Relaxed structures from a DFT study of the reaction Ge-O-H* + HfCl4 → Ge-O-HfCl3* + HCl (next cycle's ligand exchange; following O-H* + GeCl4 → O-GeCl3* + HCl and then O-GeCl3* + H2O → O-GeCl2(OH)* + HCl and then O-GeCl2(OH)* + H2O → O-GeCl(OH)2* + HCl and then O-GeCl(OH)2* + H2O → O-Ge(OH)3* + HCl; the grafted Ge is bonded to one O of the surface) on α-cristobalite SiO2(101) with 4.9 single silanols per nm²

They can include metastable forms and reference structures, such as a clean host or a free molecule. Learned potentials proposed many of the starting structures, and made any amorphous part.

A slab (Cl2GeH16O65Si32), relaxed in r2SCAN+rVV10 with the first 40 atoms held:
116
Lattice="12.8567 0 0 -2.0524 12.6918 0 0 0 25" pbc="T T F"
H 7.08 2.814 6
H 3.353 5.987 6
H -0.375 9.16 6
H 8.755 12.333 6
H 1.73 0.184 6.474
H 10.859 3.357 6.474
H 7.132 6.53 6.474
H 3.405 9.703 6.474
O 5.86 1.102 7.332
O 2.133 4.275 7.332
O 11.262 7.448 7.332
O 7.535 10.621 7.332
Si 6.589 2.542 7.355
Si 2.862 5.715 7.355
Si -0.866 8.888 7.355
Si 8.264 12.061 7.355
Si 2.254 0.294 7.843
O 9.266 0.518 7.774
Si 11.383 3.467 7.843
O 5.539 3.691 7.774
Si 7.656 6.64 7.843
O 1.812 6.864 7.774
Si 3.929 9.813 7.843
O 10.942 10.037 7.774
O 0 2.816 7.898
O 9.129 5.989 7.898
O 5.402 9.162 7.898
O 1.675 12.335 7.898
Si 5.232 0.017 8.345
O 2.383 1.84 8.29
Si 1.505 3.19 8.345
O 11.512 5.013 8.29
Si 10.634 6.363 8.345
O 7.785 8.186 8.29
Si 6.907 9.536 8.345
O 4.058 11.358 8.29
O 7.806 2.577 8.414
O 4.078 5.75 8.414
O 0.351 8.923 8.414
O 9.48 12.096 8.414
Si 10.772 11.236 8.846
Si 9.108 1.72 8.851
O 10.408 2.677 8.864
Si 5.379 4.893 8.853
O 6.68 5.848 8.863
Si 1.651 8.065 8.856
O 2.952 9.022 8.864
O -0.774 12.184 8.868
O 5.248 0.64 9.836
O 1.537 3.812 9.834
O 10.673 7.009 9.82
O 6.926 10.183 9.823
O 8.936 1.143 10.349
O 10.492 10.652 10.323
O 5.201 4.322 10.354
O 1.473 7.503 10.363
O 9.257 5.298 11.208
O 5.517 8.483 11.232
Si 4.613 0.388 11.297
O 0.147 2.103 11.261
Si 0.901 3.536 11.289
Si 10.019 6.725 11.26
Si 6.293 9.903 11.274
O 1.787 11.655 11.274
O -0.135 4.727 11.638
O 8.977 7.904 11.615
O 3.604 1.587 11.671
O 5.263 11.086 11.663
Si 11.055 10.797 11.829
Si 9.447 1.34 11.874
Si 5.703 4.518 11.883
Si 1.953 7.682 11.902
O -0.331 10.137 11.878
O 10.913 0.714 12.102
O 7.18 3.907 12.1
O 3.435 7.092 12.127
O 9.562 2.901 12.268
O 5.813 6.08 12.279
O 2.041 9.241 12.329
Si 1.154 10.587 12.314
O -1.636 12.347 12.252
O 5.798 0.402 12.402
Si 12.466 1.05 12.379
O 2.062 3.567 12.413
Si 8.726 4.277 12.357
O 11.183 6.742 12.382
Si 4.982 7.459 12.378
O 7.468 9.924 12.383
O 8.395 0.562 12.823
Si 3.395 2.734 12.805
O 4.672 3.726 12.839
Si -0.361 5.876 12.758
O 0.919 6.861 12.836
Si 8.767 9.036 12.755
O 10.061 10.004 12.831
Si 5.079 12.256 12.762
O 8.938 4.981 13.812
O 5.195 8.165 13.832
O 1.1 11.299 13.758
O -0.18 1.695 13.857
H 0.7 1.603 14.245
H 9.833 4.922 14.174
O -0.73 5.198 14.192
H 6.096 8.135 14.182
O 8.4 8.33 14.175
O 4.834 11.624 14.249
O 3.083 2.097 14.258
H 8.754 7.448 14.336
H -0.272 4.389 14.438
H 4.914 10.669 14.36
H 3.756 1.562 14.713
H 3.52 12.57 15.228
Ge 1.594 11.423 15.411
O 4.69 0.127 15.569
Cl 2.564 9.633 15.996
Cl -0.131 11.816 16.552

A slab (ClGeH17O66Si32), relaxed in r2SCAN+rVV10 with the first 40 atoms held:
117
Lattice="12.8567 0 0 -2.0524 12.6918 0 0 0 25" pbc="T T F"
H 7.08 2.814 6
H 3.353 5.987 6
H -0.375 9.16 6
H 8.755 12.333 6
H 1.73 0.184 6.474
H 10.859 3.357 6.474
H 7.132 6.53 6.474
H 3.405 9.703 6.474
O 5.86 1.102 7.332
O 2.133 4.275 7.332
O 11.262 7.448 7.332
O 7.535 10.621 7.332
Si 6.589 2.542 7.355
Si 2.862 5.715 7.355
Si -0.866 8.888 7.355
Si 8.264 12.061 7.355
Si 2.254 0.294 7.843
O 9.266 0.518 7.774
Si 11.383 3.467 7.843
O 5.539 3.691 7.774
Si 7.656 6.64 7.843
O 1.812 6.864 7.774
Si 3.929 9.813 7.843
O 10.942 10.037 7.774
O 0 2.816 7.898
O 9.129 5.989 7.898
O 5.402 9.162 7.898
O 1.675 12.335 7.898
Si 5.232 0.017 8.345
O 2.383 1.84 8.29
Si 1.505 3.19 8.345
O 11.512 5.013 8.29
Si 10.634 6.363 8.345
O 7.785 8.186 8.29
Si 6.907 9.536 8.345
O 4.058 11.358 8.29
O 7.806 2.577 8.414
O 4.078 5.75 8.414
O 0.351 8.923 8.414
O 9.48 12.096 8.414
Si 9.111 1.722 8.846
Si 10.772 11.236 8.847
O 10.409 2.68 8.862
Si 5.378 4.892 8.855
O 6.679 5.85 8.863
Si 1.647 8.066 8.85
O 2.954 9.017 8.868
O -0.772 12.182 8.868
O 5.253 0.61 9.849
O 1.558 3.829 9.823
O 10.691 7.018 9.814
O 6.9 10.161 9.839
O 8.959 1.144 10.343
O 1.423 7.497 10.347
O 10.496 10.659 10.327
O 5.204 4.316 10.355
O 0.229 2.058 11.215
O 9.249 5.313 11.175
Si 4.661 0.351 11.328
Si 0.939 3.511 11.274
Si 10.037 6.724 11.252
O 5.538 8.488 11.329
Si 6.322 9.907 11.324
O 1.863 11.602 11.347
O -0.134 4.662 11.638
O 9.01 7.907 11.62
O 3.627 1.532 11.697
O -0.298 10.118 11.83
Si 11.087 10.784 11.825
O 5.318 11.098 11.755
Si 9.504 1.373 11.852
Si 5.719 4.491 11.883
Si 1.941 7.615 11.871
O 3.426 7.006 12.001
O 10.967 0.734 12.071
O 7.204 3.89 12.078
O 9.627 2.938 12.224
Si 8.746 4.285 12.327
O 5.816 6.052 12.296
Si 1.176 10.522 12.335
O -1.596 12.328 12.266
O 5.849 0.395 12.425
Si 12.522 1.042 12.354
O 2.106 3.555 12.391
O 11.204 6.702 12.371
Si 4.941 7.404 12.376
O 2.051 9.159 12.365
O 7.528 9.922 12.397
O 8.455 0.635 12.819
Si 3.416 2.7 12.808
O 4.706 3.678 12.841
Si -0.359 5.813 12.755
O 0.934 6.787 12.828
Si 8.815 9.025 12.777
O 10.115 9.989 12.84
Si 5.163 12.305 12.826
O -0.121 1.732 13.814
O 8.947 4.994 13.783
O 1.067 11.139 13.825
O 4.932 8.031 13.882
H 0.771 1.677 14.184
H 9.838 4.93 14.155
O -0.728 5.13 14.185
O 8.488 8.308 14.195
O 3.063 2.08 14.26
H 8.744 7.384 14.29
H 5.781 8.162 14.317
H -0.361 4.257 14.363
O 5.059 11.815 14.364
H 4.615 10.981 14.609
H 3.679 1.471 14.705
H 3.194 9.234 14.8
H 5.604 0.06 15.24
O 3.296 10.046 15.316
Ge 1.942 11.17 15.325
O 4.672 0.08 15.53
Cl 0.573 10.798 16.875

A slab (ClGeH17O66Si32), relaxed in r2SCAN+rVV10 with the first 40 atoms held:
117
Lattice="12.8567 0 0 -2.0524 12.6918 0 0 0 25" pbc="T T F"
H 7.08 2.814 6
H 3.353 5.987 6
H -0.375 9.16 6
H 8.755 12.333 6
H 1.73 0.184 6.474
H 10.859 3.357 6.474
H 7.132 6.53 6.474
H 3.405 9.703 6.474
O 5.86 1.102 7.332
O 2.133 4.275 7.332
O 11.262 7.448 7.332
O 7.535 10.621 7.332
Si 6.589 2.542 7.355
Si 2.862 5.715 7.355
Si -0.866 8.888 7.355
Si 8.264 12.061 7.355
Si 2.254 0.294 7.843
O 9.266 0.518 7.774
Si 11.383 3.467 7.843
O 5.539 3.691 7.774
Si 7.656 6.64 7.843
O 1.812 6.864 7.774
Si 3.929 9.813 7.843
O 10.942 10.037 7.774
O 0 2.816 7.898
O 9.129 5.989 7.898
O 5.402 9.162 7.898
O 1.675 12.335 7.898
Si 5.232 0.017 8.345
O 2.383 1.84 8.29
Si 1.505 3.19 8.345
O 11.512 5.013 8.29
Si 10.634 6.363 8.345
O 7.785 8.186 8.29
Si 6.907 9.536 8.345
O 4.058 11.358 8.29
O 7.806 2.577 8.414
O 4.078 5.75 8.414
O 0.351 8.923 8.414
O 9.48 12.096 8.414
Si 9.11 1.722 8.846
Si 10.774 11.236 8.847
O 10.409 2.679 8.864
Si 5.378 4.892 8.856
O 6.68 5.849 8.863
Si 1.647 8.065 8.852
O 2.953 9.018 8.866
O -0.773 12.185 8.867
O 5.25 0.629 9.842
O 1.546 3.826 9.827
O 10.672 7.017 9.817
O 6.921 10.159 9.836
O 8.951 1.142 10.344
O 1.434 7.494 10.348
O 10.506 10.653 10.326
O 5.205 4.323 10.358
O 0.185 2.093 11.239
O 9.238 5.32 11.197
Si 4.615 0.368 11.303
Si 0.919 3.536 11.282
Si 10.017 6.737 11.257
O 5.515 8.496 11.301
Si 6.302 9.91 11.302
O 1.807 11.629 11.287
O -0.136 4.708 11.638
O 8.987 7.923 11.621
O 3.604 1.565 11.676
O 5.299 11.12 11.677
Si 11.08 10.796 11.83
Si 9.487 1.365 11.855
Si 5.706 4.507 11.89
Si 1.94 7.648 11.878
O -0.312 10.125 11.881
O 3.419 7.031 12.04
O 10.947 0.731 12.093
O 7.188 3.903 12.103
O 9.593 2.927 12.235
O -1.606 12.346 12.247
Si 8.732 4.288 12.346
O 5.807 6.07 12.298
O 2.062 9.202 12.321
Si 1.177 10.555 12.328
O 5.8 0.392 12.413
Si 12.505 1.053 12.367
O 2.083 3.572 12.402
O 11.183 6.732 12.376
Si 4.94 7.429 12.384
O 7.481 9.935 12.409
O 8.436 0.599 12.816
Si 3.397 2.716 12.809
O 4.685 3.697 12.842
Si -0.367 5.858 12.756
O 0.917 6.838 12.831
Si 8.786 9.046 12.77
O 10.077 10.019 12.834
Si 5.113 12.304 12.759
O -0.139 1.71 13.839
O 8.951 4.98 13.806
O 1.15 11.226 13.787
O 5.003 8.088 13.873
H 0.753 1.649 14.21
H 9.852 4.928 14.158
O -0.747 5.179 14.186
O 8.447 8.347 14.196
O 3.055 2.079 14.252
H 8.787 7.459 14.349
H 5.866 8.099 14.303
O 4.866 11.722 14.269
H -0.3 4.362 14.428
H 3.674 1.471 14.701
H 5.625 11.386 14.752
H 3.395 9.583 14.922
H 5.563 0.032 15.236
Ge 1.841 11.225 15.389
O 4.65 0.115 15.559
O 2.867 9.851 15.687
Cl 0.258 11.184 16.774

A slab (ClGeH17O66Si32), relaxed in r2SCAN+rVV10 with the first 40 atoms held:
117
Lattice="12.8567 0 0 -2.0524 12.6918 0 0 0 25" pbc="T T F"
H 7.08 2.814 6
H 3.353 5.987 6
H -0.375 9.16 6
H 8.755 12.333 6
H 1.73 0.184 6.474
H 10.859 3.357 6.474
H 7.132 6.53 6.474
H 3.405 9.703 6.474
O 5.86 1.102 7.332
O 2.133 4.275 7.332
O 11.262 7.448 7.332
O 7.535 10.621 7.332
Si 6.589 2.542 7.355
Si 2.862 5.715 7.355
Si -0.866 8.888 7.355
Si 8.264 12.061 7.355
Si 2.254 0.294 7.843
O 9.266 0.518 7.774
Si 11.383 3.467 7.843
O 5.539 3.691 7.774
Si 7.656 6.64 7.843
O 1.812 6.864 7.774
Si 3.929 9.813 7.843
O 10.942 10.037 7.774
O 0 2.816 7.898
O 9.129 5.989 7.898
O 5.402 9.162 7.898
O 1.675 12.335 7.898
Si 5.232 0.017 8.345
O 2.383 1.84 8.29
Si 1.505 3.19 8.345
O 11.512 5.013 8.29
Si 10.634 6.363 8.345
O 7.785 8.186 8.29
Si 6.907 9.536 8.345
O 4.058 11.358 8.29
O 7.806 2.577 8.414
O 4.078 5.75 8.414
O 0.351 8.923 8.414
O 9.48 12.096 8.414
Si 9.111 1.722 8.846
Si 1.647 8.065 8.849
Si 10.773 11.236 8.846
O 10.409 2.68 8.862
Si 5.378 4.892 8.855
O 6.679 5.85 8.863
O 2.954 9.017 8.868
O -0.772 12.183 8.867
O 5.257 0.614 9.847
O 1.556 3.828 9.825
O 10.688 7.018 9.815
O 6.9 10.162 9.838
O 8.959 1.14 10.341
O 1.422 7.496 10.345
O 10.5 10.654 10.325
O 5.204 4.317 10.356
O 0.232 2.06 11.223
O 9.26 5.311 11.184
Si 4.668 0.349 11.326
Si 0.945 3.511 11.28
Si 10.043 6.724 11.257
O 5.56 8.482 11.337
Si 6.331 9.907 11.326
O 1.873 11.599 11.339
O 9.016 7.904 11.633
O 3.631 1.526 11.701
O -0.125 4.663 11.652
Si 9.511 1.365 11.847
O -0.285 10.114 11.822
Si 11.1 10.781 11.82
O 5.321 11.09 11.76
Si 5.727 4.485 11.882
Si 1.952 7.615 11.865
O 3.437 7.004 11.984
O 10.973 0.723 12.061
O 7.213 3.883 12.068
O 9.636 2.93 12.218
Si 8.753 4.276 12.327
O 5.824 6.044 12.302
Si 1.188 10.519 12.327
O -1.583 12.325 12.256
O 5.856 0.393 12.423
Si 12.527 1.034 12.353
O 2.116 3.554 12.392
O 11.215 6.707 12.371
Si 4.95 7.398 12.376
O 2.066 9.158 12.359
O 7.543 9.935 12.391
O 8.464 0.628 12.818
Si 3.424 2.695 12.81
O 4.717 3.669 12.842
Si -0.347 5.822 12.761
O 0.95 6.79 12.829
Si 8.825 9.033 12.779
O 10.132 9.986 12.84
Si 5.168 12.302 12.828
O -0.124 1.708 13.82
O 8.948 4.97 13.79
O 1.08 11.137 13.817
O 4.924 8.021 13.882
H 0.766 1.648 14.195
H 9.834 4.896 14.169
O -0.718 5.159 14.199
O 8.482 8.336 14.204
O 3.071 2.079 14.263
H 8.784 7.432 14.338
H 5.769 8.146 14.33
H -0.302 4.32 14.423
O 5.064 11.816 14.367
H 4.623 10.981 14.612
H 3.686 1.468 14.708
H 3.215 9.229 14.784
H 5.609 0.052 15.251
O 3.307 10.037 15.31
Ge 1.95 11.158 15.32
O 4.676 0.068 15.539
Cl 0.576 10.772 16.862

A slab (ClGeH17O66Si32), relaxed in r2SCAN+rVV10 with the first 40 atoms held:
117
Lattice="12.8567 0 0 -2.0524 12.6918 0 0 0 25" pbc="T T F"
H 7.08 2.814 6
H 3.353 5.987 6
H -0.375 9.16 6
H 8.755 12.333 6
H 1.73 0.184 6.474
H 10.859 3.357 6.474
H 7.132 6.53 6.474
H 3.405 9.703 6.474
O 5.86 1.102 7.332
O 2.133 4.275 7.332
O 11.262 7.448 7.332
O 7.535 10.621 7.332
Si 6.589 2.542 7.355
Si 2.862 5.715 7.355
Si -0.866 8.888 7.355
Si 8.264 12.061 7.355
Si 2.254 0.294 7.843
O 9.266 0.518 7.774
Si 11.383 3.467 7.843
O 5.539 3.691 7.774
Si 7.656 6.64 7.843
O 1.812 6.864 7.774
Si 3.929 9.813 7.843
O 10.942 10.037 7.774
O 0 2.816 7.898
O 9.129 5.989 7.898
O 5.402 9.162 7.898
O 1.675 12.335 7.898
Si 5.232 0.017 8.345
O 2.383 1.84 8.29
Si 1.505 3.19 8.345
O 11.512 5.013 8.29
Si 10.634 6.363 8.345
O 7.785 8.186 8.29
Si 6.907 9.536 8.345
O 4.058 11.358 8.29
O 7.806 2.577 8.414
O 4.078 5.75 8.414
O 0.351 8.923 8.414
O 9.48 12.096 8.414
Si 5.383 4.896 8.846
Si 10.774 11.236 8.848
Si 9.104 1.718 8.851
O 10.409 2.671 8.865
O 6.681 5.853 8.861
Si 1.65 8.063 8.853
O 2.949 9.024 8.863
O -0.774 12.188 8.868
O 5.214 0.615 9.849
O 1.537 3.794 9.844
O 10.683 7.022 9.814
O 6.937 10.206 9.812
O 8.891 1.147 10.345
O 5.233 4.326 10.347
O 1.481 7.457 10.341
O 10.525 10.649 10.329
O 9.326 5.292 11.217
O 5.486 8.543 11.199
Si 4.632 0.445 11.344
Si 0.921 3.565 11.317
Si 10.049 6.739 11.263
Si 6.294 9.943 11.261
O 0.16 2.14 11.353
O 1.762 11.749 11.47
O -0.107 4.767 11.646
O 8.986 7.9 11.617
O 3.666 1.688 11.705
O 5.282 11.137 11.654
Si 11.078 10.794 11.841
Si 9.46 1.323 11.852
Si 5.777 4.585 11.851
Si 1.991 7.673 11.864
O -0.306 10.144 11.927
O 10.924 0.665 11.972
O 7.233 3.937 12.087
O 3.47 7.065 12.09
O 5.907 6.155 12.195
O 2.104 9.245 12.206
O 9.603 2.88 12.255
Si 5.005 7.488 12.335
O -1.623 12.344 12.271
O 5.86 0.493 12.399
Si 12.444 1.029 12.387
O 2.096 3.636 12.431
Si 8.787 4.268 12.357
O 11.218 6.788 12.379
O 7.469 9.926 12.371
Si 1.183 10.555 12.399
Si 8.768 9.04 12.748
Si 3.465 2.865 12.803
O 4.723 3.869 12.835
Si -0.329 5.921 12.763
O 0.959 6.895 12.838
O 10.064 10.006 12.828
Si 5.098 12.289 12.773
O 8.446 0.554 12.851
O 8.999 4.956 13.818
O 5.206 8.174 13.8
O 12.568 1.63 13.887
O 1.207 10.942 13.954
H 9.896 4.91 14.176
O -0.705 5.251 14.199
H 6.103 8.133 14.16
O 8.392 8.345 14.171
O 4.785 11.626 14.234
O 3.279 2.282 14.309
H 4.93 10.678 14.33
H 8.775 7.481 14.358
H 0.102 1.037 14.547
H -0.198 4.487 14.491
H 4.032 1.807 14.71
H 2.128 1.162 14.981
H 3.319 12.413 15.158
O 1.776 0.32 15.35
Ge 1.075 11.908 15.388
O 4.585 0.192 15.498
Cl 0.831 10.572 16.998

A slab (GeH18O67Si32), relaxed in r2SCAN+rVV10 with the first 40 atoms held:
118
Lattice="12.8567 0 0 -2.0524 12.6918 0 0 0 25" pbc="T T F"
H 7.08 2.814 6
H 3.353 5.987 6
H -0.375 9.16 6
H 8.755 12.333 6
H 1.73 0.184 6.474
H 10.859 3.357 6.474
H 7.132 6.53 6.474
H 3.405 9.703 6.474
O 5.86 1.102 7.332
O 2.133 4.275 7.332
O 11.262 7.448 7.332
O 7.535 10.621 7.332
Si 6.589 2.542 7.355
Si 2.862 5.715 7.355
Si -0.866 8.888 7.355
Si 8.264 12.061 7.355
Si 2.254 0.294 7.843
O 9.266 0.518 7.774
Si 11.383 3.467 7.843
O 5.539 3.691 7.774
Si 7.656 6.64 7.843
O 1.812 6.864 7.774
Si 3.929 9.813 7.843
O 10.942 10.037 7.774
O 0 2.816 7.898
O 9.129 5.989 7.898
O 5.402 9.162 7.898
O 1.675 12.335 7.898
Si 5.232 0.017 8.345
O 2.383 1.84 8.29
Si 1.505 3.19 8.345
O 11.512 5.013 8.29
Si 10.634 6.363 8.345
O 7.785 8.186 8.29
Si 6.907 9.536 8.345
O 4.058 11.358 8.29
O 7.806 2.577 8.414
O 4.078 5.75 8.414
O 0.351 8.923 8.414
O 9.48 12.096 8.414
Si 5.383 4.897 8.845
Si 10.774 11.236 8.848
Si 9.104 1.718 8.851
O 10.409 2.671 8.865
O 6.681 5.854 8.861
Si 1.65 8.064 8.853
O 2.95 9.024 8.863
O -0.774 12.187 8.868
O 1.538 3.794 9.844
O 10.685 7.023 9.813
O 6.938 10.206 9.813
O 5.21 0.611 9.85
O 8.892 1.146 10.346
O 5.236 4.324 10.346
O 1.481 7.461 10.342
O 10.52 10.649 10.328
O 9.326 5.293 11.214
O 5.485 8.548 11.202
Si 4.636 0.447 11.35
Si 0.925 3.564 11.318
Si 10.05 6.739 11.261
Si 6.296 9.945 11.263
O 0.168 2.138 11.356
O 1.771 11.751 11.492
O -0.107 4.763 11.645
O 8.986 7.899 11.616
O 3.67 1.69 11.709
O 5.287 11.142 11.656
Si 5.778 4.585 11.849
Si 11.082 10.791 11.836
Si 9.466 1.324 11.851
Si 1.992 7.674 11.866
O -0.303 10.139 11.909
O 10.93 0.666 11.971
O 7.235 3.939 12.09
O 3.471 7.065 12.089
O 5.91 6.157 12.19
O 2.104 9.244 12.216
O 9.607 2.881 12.254
Si 5.006 7.487 12.334
O -1.617 12.34 12.27
O 5.871 0.505 12.396
Si 12.45 1.025 12.387
O 2.099 3.64 12.432
Si 8.789 4.269 12.355
O 11.218 6.786 12.377
O 7.472 9.925 12.372
Si 1.178 10.552 12.407
Si 8.772 9.04 12.747
Si 3.467 2.867 12.807
O 4.725 3.873 12.835
Si -0.328 5.919 12.76
O 0.96 6.891 12.837
O 10.068 10.004 12.826
Si 5.104 12.296 12.772
O 8.455 0.556 12.854
O 9.005 4.957 13.817
O 5.207 8.169 13.802
O 12.573 1.618 13.891
O 1.169 10.925 13.964
H 9.907 4.915 14.166
O -0.707 5.246 14.195
H 6.106 8.131 14.157
O 8.4 8.342 14.17
O 4.785 11.634 14.233
O 3.284 2.288 14.312
H 8.773 7.47 14.344
H 4.927 10.686 14.329
H 0.143 1.033 14.537
H -0.204 4.477 14.479
H 4.024 1.774 14.699
H 2.124 1.189 15.018
H 3.305 12.429 15.138
O 1.772 0.348 15.383
Ge 1.058 11.908 15.384
O 4.568 0.207 15.469
O 0.869 10.751 16.669
H 0.637 11.174 17.501

A slab (GeH18O67Si32), relaxed in r2SCAN+rVV10 with the first 40 atoms held:
118
Lattice="12.8567 0 0 -2.0524 12.6918 0 0 0 25" pbc="T T F"
H 7.08 2.814 6
H 3.353 5.987 6
H -0.375 9.16 6
H 8.755 12.333 6
H 1.73 0.184 6.474
H 10.859 3.357 6.474
H 7.132 6.53 6.474
H 3.405 9.703 6.474
O 5.86 1.102 7.332
O 2.133 4.275 7.332
O 11.262 7.448 7.332
O 7.535 10.621 7.332
Si 6.589 2.542 7.355
Si 2.862 5.715 7.355
Si -0.866 8.888 7.355
Si 8.264 12.061 7.355
Si 2.254 0.294 7.843
O 9.266 0.518 7.774
Si 11.383 3.467 7.843
O 5.539 3.691 7.774
Si 7.656 6.64 7.843
O 1.812 6.864 7.774
Si 3.929 9.813 7.843
O 10.942 10.037 7.774
O 0 2.816 7.898
O 9.129 5.989 7.898
O 5.402 9.162 7.898
O 1.675 12.335 7.898
Si 5.232 0.017 8.345
O 2.383 1.84 8.29
Si 1.505 3.19 8.345
O 11.512 5.013 8.29
Si 10.634 6.363 8.345
O 7.785 8.186 8.29
Si 6.907 9.536 8.345
O 4.058 11.358 8.29
O 7.806 2.577 8.414
O 4.078 5.75 8.414
O 0.351 8.923 8.414
O 9.48 12.096 8.414
Si 9.111 1.722 8.847
Si 10.772 11.237 8.846
O 10.409 2.681 8.862
Si 5.378 4.892 8.856
O 6.679 5.849 8.863
Si 1.646 8.065 8.851
O 2.953 9.017 8.867
O -0.772 12.182 8.868
O 5.252 0.608 9.85
O 1.558 3.832 9.822
O 10.693 7.019 9.814
O 6.901 10.159 9.84
O 8.967 1.148 10.346
O 1.426 7.494 10.347
O 10.487 10.659 10.325
O 5.202 4.318 10.357
O 0.235 2.06 11.215
O 9.247 5.318 11.171
Si 10.037 6.727 11.25
Si 4.664 0.356 11.332
Si 0.941 3.516 11.273
O 5.536 8.496 11.339
Si 6.323 9.913 11.326
O 1.861 11.611 11.366
O -0.136 4.664 11.637
O 9.011 7.912 11.615
O 3.632 1.543 11.695
O -0.3 10.118 11.812
Si 11.086 10.785 11.818
O 5.326 11.11 11.752
Si 9.507 1.38 11.856
Si 5.718 4.497 11.884
Si 1.94 7.618 11.872
O 3.425 7.01 12.01
O 10.971 0.746 12.084
O 7.203 3.895 12.079
O 9.626 2.946 12.227
Si 8.743 4.292 12.326
O 5.817 6.058 12.294
Si 1.167 10.522 12.338
O -1.596 12.327 12.264
O 5.854 0.404 12.425
Si 12.53 1.046 12.357
O 2.106 3.564 12.389
O 11.202 6.704 12.371
Si 4.941 7.41 12.384
O 2.047 9.162 12.36
O 7.531 9.926 12.398
O 8.46 0.642 12.823
Si 3.417 2.707 12.808
O 4.705 3.686 12.846
Si -0.36 5.815 12.753
O 0.932 6.789 12.829
Si 8.818 9.027 12.774
O 10.12 9.99 12.843
Si 5.166 12.312 12.83
O -0.097 1.73 13.817
O 8.945 5.008 13.779
O 1.023 11.112 13.836
O 4.936 8.028 13.892
H 0.81 1.712 14.156
H 9.835 4.941 14.153
O -0.728 5.133 14.185
O 8.502 8.305 14.193
O 3.052 2.083 14.255
H 8.727 7.371 14.268
H 5.787 8.175 14.319
H -0.362 4.261 14.364
O 5.067 11.819 14.365
H 4.589 11.005 14.621
H 3.665 1.469 14.703
H 3.201 9.245 14.878
H 5.582 0.087 15.226
O 3.303 10.093 15.331
Ge 1.92 11.185 15.332
O 4.649 0.1 15.508
H -0.086 10.759 16.31
O 0.815 10.867 16.631

A slab (GeH18O67Si32), relaxed in r2SCAN+rVV10 with the first 40 atoms held:
118
Lattice="12.8567 0 0 -2.0524 12.6918 0 0 0 25" pbc="T T F"
H 7.08 2.814 6
H 3.353 5.987 6
H -0.375 9.16 6
H 8.755 12.333 6
H 1.73 0.184 6.474
H 10.859 3.357 6.474
H 7.132 6.53 6.474
H 3.405 9.703 6.474
O 5.86 1.102 7.332
O 2.133 4.275 7.332
O 11.262 7.448 7.332
O 7.535 10.621 7.332
Si 6.589 2.542 7.355
Si 2.862 5.715 7.355
Si -0.866 8.888 7.355
Si 8.264 12.061 7.355
Si 2.254 0.294 7.843
O 9.266 0.518 7.774
Si 11.383 3.467 7.843
O 5.539 3.691 7.774
Si 7.656 6.64 7.843
O 1.812 6.864 7.774
Si 3.929 9.813 7.843
O 10.942 10.037 7.774
O 0 2.816 7.898
O 9.129 5.989 7.898
O 5.402 9.162 7.898
O 1.675 12.335 7.898
Si 5.232 0.017 8.345
O 2.383 1.84 8.29
Si 1.505 3.19 8.345
O 11.512 5.013 8.29
Si 10.634 6.363 8.345
O 7.785 8.186 8.29
Si 6.907 9.536 8.345
O 4.058 11.358 8.29
O 7.806 2.577 8.414
O 4.078 5.75 8.414
O 0.351 8.923 8.414
O 9.48 12.096 8.414
Si 5.383 4.896 8.846
Si 10.774 11.237 8.847
Si 9.104 1.718 8.85
O 10.409 2.671 8.865
O 6.681 5.854 8.861
Si 1.65 8.063 8.853
O 2.95 9.024 8.863
O -0.774 12.187 8.868
O 1.539 3.794 9.844
O 10.683 7.021 9.815
O 6.937 10.208 9.812
O 5.21 0.611 9.85
O 8.893 1.145 10.345
O 5.237 4.323 10.346
O 1.483 7.461 10.342
O 10.519 10.65 10.327
O 9.324 5.295 11.219
O 5.49 8.548 11.203
Si 0.925 3.567 11.317
Si 10.05 6.74 11.265
Si 6.297 9.947 11.262
Si 4.637 0.45 11.35
O 0.166 2.141 11.356
O 1.772 11.754 11.498
O -0.105 4.768 11.642
O 8.99 7.903 11.621
O 3.671 1.694 11.707
O 5.285 11.141 11.657
Si 9.468 1.322 11.849
Si 5.78 4.585 11.85
Si 11.084 10.793 11.834
Si 1.994 7.675 11.866
O -0.302 10.14 11.902
O 10.932 0.664 11.968
O 7.235 3.936 12.091
O 3.474 7.067 12.091
O 9.609 2.88 12.248
O 5.912 6.157 12.188
O 2.106 9.245 12.215
Si 5.01 7.488 12.335
O -1.614 12.343 12.266
O 5.873 0.509 12.394
Si 12.452 1.026 12.386
O 2.099 3.642 12.432
Si 8.789 4.266 12.357
O 11.22 6.786 12.381
O 7.475 9.932 12.369
Si 1.178 10.552 12.407
Si 8.773 9.046 12.748
Si 3.467 2.87 12.806
O 4.724 3.876 12.836
Si -0.326 5.919 12.762
O 0.962 6.894 12.838
O 10.072 10.008 12.827
Si 5.104 12.297 12.772
O 8.458 0.554 12.853
O 9.005 4.945 13.821
O 5.213 8.167 13.803
O 12.571 1.616 13.891
O 1.157 10.919 13.965
H 9.906 4.903 14.172
O -0.7 5.244 14.196
H 6.114 8.135 14.154
O 8.393 8.357 14.173
O 4.781 11.639 14.234
O 3.283 2.288 14.31
H 4.932 10.692 14.337
H 8.788 7.502 14.373
H 0.137 1.03 14.538
H -0.191 4.481 14.484
H 4.024 1.776 14.696
H 2.125 1.185 15.01
H 3.309 12.431 15.134
O 1.775 0.345 15.381
Ge 1.062 11.908 15.382
O 4.571 0.209 15.464
O 0.888 10.749 16.669
H 0.772 11.175 17.524
